Relaxed structures: In0.375Ga0.625As/In0.8125Ga0.1875P on In0.6875Ga0.3125As(001)

Each layer is strained to the substrate's lattice, and an alloy is one quasirandom cell.

A superlattice of the two layers (As24Ga20In28P24), relaxed in r2SCAN:
96
Lattice="8.4146 0 0 0 8.4146 0 0 0 33.9437" pbc="T T T"
Ga 8.385 4.27 0.645
Ga 4.235 4.263 0.663
Ga 4.236 8.348 0.69
In 8.389 8.355 0.665
As 2.101 4.324 1.971
As 6.311 4.3 2.031
As 2.208 8.293 2.084
As 6.207 8.313 2.145
In 2.141 2.139 3.459
In 6.274 2.138 3.524
Ga 2.138 6.266 3.493
Ga 6.276 6.266 3.518
As 0.006 6.303 4.814
As 4.201 6.2 4.931
As 0.017 2.095 4.971
As 4.189 2.205 5.086
In 0.005 4.24 6.447
Ga 4.2 4.237 6.457
In 0.005 8.367 6.453
In 4.201 8.374 6.457
As 2.206 4.224 7.913
As 6.207 4.222 7.904
As 2.103 8.407 8.025
As 6.311 8.408 8.016
Ga 2.138 2.142 9.308
Ga 6.276 2.141 9.305
Ga 2.138 6.282 9.301
Ga 6.276 6.282 9.299
As 0 2.209 10.616
As 0.002 6.212 10.573
As 4.207 2.104 10.722
As 4.205 6.311 10.679
Ga 0.004 4.239 12.027
Ga 4.205 4.236 12.047
In 0.005 8.392 12.052
Ga 4.204 8.384 12.061
As 2.101 4.277 13.394
As 6.315 4.288 13.376
As 2.212 8.337 13.505
As 6.204 8.328 13.486
In 2.144 2.136 14.948
In 6.277 2.137 14.896
Ga 2.139 6.27 14.858
Ga 6.277 6.271 14.85
As 8.412 6.319 16.154
As 4.212 6.194 16.268
As 8.392 2.083 16.407
As 4.238 2.217 16.517
In 8.39 4.281 17.805
In 4.229 8.34 17.817
Ga 4.23 4.282 17.851
In 8.385 8.328 17.864
P 2.197 4.247 19.124
P 6.218 4.341 19.222
P 2.121 8.389 19.245
P 6.282 8.28 19.342
In 2.145 2.148 20.595
In 6.274 2.139 20.602
In 2.137 6.277 20.661
Ga 6.267 6.271 20.663
P 8.308 6.297 21.947
P 0.003 2.112 21.987
P 4.209 2.209 22.105
P 4.304 6.211 22.064
Ga 4.231 4.218 23.423
In 8.399 4.215 23.418
In 4.224 8.408 23.43
In 8.394 8.402 23.422
P 2.211 4.218 24.745
P 6.21 4.204 24.777
P 6.301 0.006 24.894
P 2.111 8.412 24.861
In 2.147 2.146 26.275
In 6.274 2.144 26.285
In 2.144 6.276 26.266
In 6.272 6.274 26.276
P 8.408 2.123 27.683
P 0.002 6.293 27.661
P 4.22 2.204 27.804
P 4.206 6.219 27.783
Ga 4.222 4.224 29.118
In 8.397 4.219 29.136
In 8.393 8.403 29.107
In 4.222 8.407 29.154
P 2.22 4.195 30.429
P 2.088 0.019 30.543
P 6.192 4.291 30.507
P 6.319 8.323 30.621
In 6.274 2.136 31.947
In 2.135 6.277 31.892
Ga 6.27 6.271 31.887
In 2.142 2.145 31.956
P 8.307 6.196 33.179
P 4.308 6.31 33.288
P 8.411 2.218 33.358
P 4.214 2.096 33.466
